Relaxed surfaces of GaPdO2 (P63/mmc)

Miller indices refer to the conventional cell with roughly a = 2.9 Å, c = 12.2 Å. A slab's termination, or an adsorbate's site, needn't be the most stable one. Unless it was free, the lattice is the bulk crystal's, which may come from another functional.

A (10-10) slab (10 Ga, 20 O and 10 Pd atoms), relaxed in r2SCAN:
40
Lattice="2.9286 0 0 0 12.1472 0 0 0 26.1158" pbc="T T F"
O 0 7.075 7.141
O 0 11.146 7.141
Pd 0 9.11 7.307
Ga 1.464 6.277 7.991
Ga 1.464 11.944 7.991
O 0 0.989 8.751
O 0 5.085 8.751
Pd 0 3.037 8.907
O 1.464 7.098 9.741
O 1.464 11.123 9.741
Pd 1.464 9.11 9.763
Ga 0 0.035 10.513
Ga 0 6.039 10.513
O 1.464 1.024 11.362
Pd 1.464 3.037 11.384
O 1.464 5.05 11.362
O 0 7.082 12.216
Pd 0 9.11 12.225
O 0 11.139 12.216
Ga 1.464 0 13.058
Ga 1.464 6.074 13.058
O 0 1.008 13.9
Pd 0 3.037 13.891
O 0 5.065 13.9
Pd 1.464 9.11 14.732
O 1.464 7.097 14.754
O 1.464 11.124 14.754
Ga 0 6.109 15.603
Ga 0 12.112 15.603
O 1.464 1.024 16.375
Pd 1.464 3.037 16.353
O 1.464 5.049 16.375
Pd 0 9.11 17.209
O 0 7.062 17.365
O 0 11.158 17.365
Ga 1.464 0.203 18.125
Ga 1.464 5.87 18.125
Pd 0 3.037 18.808
O 0 1.001 18.975
O 0 5.072 18.975

A (21-30) slab (22 Ga, 44 O and 22 Pd atoms), relaxed in r2SCAN:
88
Lattice="7.7483 0 0 0 12.1472 0 0 0 24.5051" pbc="T T F"
O 0.68 7.036 7.112
O 0.68 11.185 7.112
Pd 0.699 9.11 7.346
Ga 2.143 0.016 7.642
Ga 2.143 6.058 7.642
O 3.662 1.01 7.703
O 3.662 5.064 7.703
Pd 3.545 3.037 7.924
O 5.584 7.109 8.097
O 5.584 11.112 8.097
Pd 5.631 9.11 8.278
Ga 7.209 6.316 8.427
Ga 7.209 11.905 8.427
O 0.97 1.013 8.77
O 0.97 5.06 8.77
Pd 0.986 3.037 8.877
O 2.786 7.099 9.109
Pd 2.796 9.11 9.14
O 2.786 11.122 9.109
Ga 4.46 0.018 9.235
Ga 4.46 6.056 9.235
O 6.101 1.004 9.606
O 6.101 5.07 9.606
Pd 6.101 3.037 9.672
O 0.045 7.11 10.082
Pd 0.046 9.11 10.116
O 0.045 11.111 10.082
Ga 1.674 0.028 10.396
Ga 1.674 6.046 10.396
O 3.333 1.015 10.635
O 3.333 5.059 10.635
Pd 3.334 3.037 10.674
O 4.981 7.079 10.964
Pd 4.982 9.11 10.996
O 4.981 11.141 10.964
Ga 6.623 0.024 11.262
Ga 6.623 6.05 11.262
O 0.545 1.017 11.636
O 0.545 5.057 11.636
Pd 0.544 3.037 11.651
O 2.222 7.091 11.963
Pd 2.232 9.11 11.967
O 2.222 11.13 11.963
Ga 3.874 0 12.253
Ga 3.874 6.074 12.253
O 5.527 1.018 12.542
Pd 5.517 3.037 12.539
O 5.527 5.056 12.542
O 7.204 7.09 12.869
Pd 7.205 9.11 12.855
O 7.204 11.131 12.869
Ga 1.126 6.097 13.243
Ga 1.126 12.123 13.243
O 2.767 1.006 13.541
Pd 2.766 3.037 13.509
O 2.767 5.068 13.541
Pd 4.415 9.11 13.831
O 4.415 7.089 13.87
O 4.415 11.132 13.87
Ga 6.074 6.101 14.109
Ga 6.074 12.119 14.109
O 7.703 1.036 14.423
Pd 7.703 3.037 14.39
O 7.703 5.038 14.423
Pd 1.647 9.11 14.833
O 1.648 7.077 14.899
O 1.648 11.143 14.899
Ga 3.289 6.091 15.27
Ga 3.289 12.129 15.27
O 4.962 1.026 15.396
Pd 4.952 3.037 15.365
O 4.962 5.048 15.396
Pd 6.762 9.11 15.628
O 6.779 7.087 15.735
O 6.779 11.134 15.735
Ga 0.539 0.243 16.078
Ga 0.539 5.831 16.078
Pd 2.117 3.037 16.227
O 2.164 1.035 16.408
O 2.164 5.038 16.408
Pd 4.204 9.11 16.581
O 4.086 7.083 16.802
O 4.086 11.137 16.802
Ga 5.606 6.089 16.864
Ga 5.606 12.131 16.864
Pd 7.049 3.037 17.159
O 7.069 0.962 17.393
O 7.069 5.112 17.393

A (11-20) slab (14 Ga, 28 O and 14 Pd atoms), relaxed in r2SCAN:
56
Lattice="5.0725 0 0 0 12.1472 0 0 0 23.0658" pbc="T T F"
O 1.515 0.997 7.098
O 1.515 5.077 7.098
O 3.557 7.071 7.098
O 3.557 11.15 7.098
Ga 0 0 7.295
Pd 1.444 3.037 7.326
Ga 0 6.074 7.295
Pd 3.629 9.11 7.326
Ga 2.536 0 8.479
Ga 2.536 6.074 8.479
O 4.169 1.034 8.632
O 4.169 5.04 8.632
O 0.904 7.107 8.632
O 0.904 11.114 8.632
Pd 4.164 3.037 8.67
Pd 0.909 9.11 8.67
Ga 0 0 10.095
O 1.682 1.009 10.058
Pd 1.677 3.037 10.099
O 1.682 5.065 10.058
Ga 0 6.074 10.095
O 3.391 7.082 10.058
Pd 3.396 9.11 10.099
O 3.391 11.138 10.058
Ga 2.536 0 11.533
O 4.221 1.019 11.533
Pd 4.218 3.037 11.533
O 4.221 5.055 11.533
Ga 2.536 6.074 11.533
O 0.851 7.092 11.533
Pd 0.855 9.11 11.533
O 0.851 11.128 11.533
Ga 0 0 12.971
O 1.682 1.009 13.008
Pd 1.677 3.037 12.967
O 1.682 5.065 13.008
Ga 0 6.074 12.971
O 3.391 7.082 13.008
Pd 3.396 9.11 12.967
O 3.391 11.138 13.008
O 4.169 1.034 14.434
Pd 4.164 3.037 14.396
O 4.169 5.04 14.434
O 0.904 7.107 14.434
Pd 0.909 9.11 14.396
O 0.904 11.114 14.434
Ga 2.536 0 14.586
Ga 2.536 6.074 14.586
Pd 1.444 3.037 15.74
Pd 3.629 9.11 15.74
Ga 0 0 15.771
Ga 0 6.074 15.771
O 1.515 0.997 15.968
O 1.515 5.077 15.968
O 3.557 7.071 15.968
O 3.557 11.15 15.968

A (20-21) slab (18 Ga, 36 O and 18 Pd atoms), relaxed in r2SCAN with the first 29 atoms held:
72
Lattice="2.9286 0 0 1.4643 24.4264 0 0 0 25.8412" pbc="T T F"
Pd 1.464 2.406 10.924
O 1.464 18.692 10.924
Ga 2.929 11.555 11.029
O 1.464 4.418 11.134
Pd 1.464 20.704 11.134
O 1.464 22.715 11.344
Ga 2.929 17.596 11.659
O 1.464 12.476 11.975
O 2.929 6.347 12.185
Pd 1.464 14.487 12.185
Ga 2.929 23.636 12.29
Pd 2.929 8.359 12.395
O 1.464 16.499 12.395
O 2.929 10.371 12.605
Ga 1.464 5.251 12.921
O 2.929 0.131 13.236
Pd 2.929 2.143 13.446
O 2.929 18.429 13.446
Ga 1.464 11.291 13.551
O 2.929 4.154 13.656
Pd 2.929 20.44 13.656
O 2.929 22.452 13.866
Ga 1.464 17.332 14.182
O 2.929 12.212 14.497
O 1.464 6.084 14.708
Pd 2.929 14.224 14.707
Ga 1.464 23.373 14.812
Pd 1.464 8.096 14.918
O 2.929 16.236 14.917
O 2.929 6.872 7.132
Ga 2.929 24.149 7.188
Pd 2.929 8.878 7.509
O 2.929 10.916 7.554
Ga 1.464 5.993 7.898
O 2.929 0.667 8.149
O 2.929 18.891 8.352
Pd 2.929 2.69 8.49
O 2.929 4.734 8.532
Ga 1.464 11.623 8.487
Pd 2.929 20.894 8.709
O 2.929 22.949 8.795
Ga 1.464 18.008 9.13
O 2.929 12.714 9.37
O 1.464 6.618 9.725
Pd 2.929 14.729 9.733
Ga 1.464 23.886 9.745
O 2.929 16.775 9.797
Pd 1.464 8.613 9.947
O 1.464 10.61 10.131
Ga 2.929 5.489 10.389
O 1.464 0.386 10.697
O 1.464 10.095 15.11
Ga 2.929 5.013 15.456
O 2.929 24.314 15.702
Pd 1.464 1.886 15.889
O 1.464 18.154 16.038
O 1.464 3.874 16.108
Pd 1.464 20.19 16.093
Ga 2.929 11.031 16.244
O 1.464 22.208 16.456
Ga 2.929 16.903 16.719
O 1.464 12.046 16.93
Pd 1.464 13.999 17.034
O 2.929 5.751 17.308
Pd 2.929 7.832 17.263
Ga 2.929 23.295 17.349
O 2.929 9.653 17.542
O 1.464 16.026 17.481
Ga 1.464 4.497 17.939
Pd 2.929 1.611 18.326
O 1.464 23.997 18.28
O 2.929 3.608 18.7
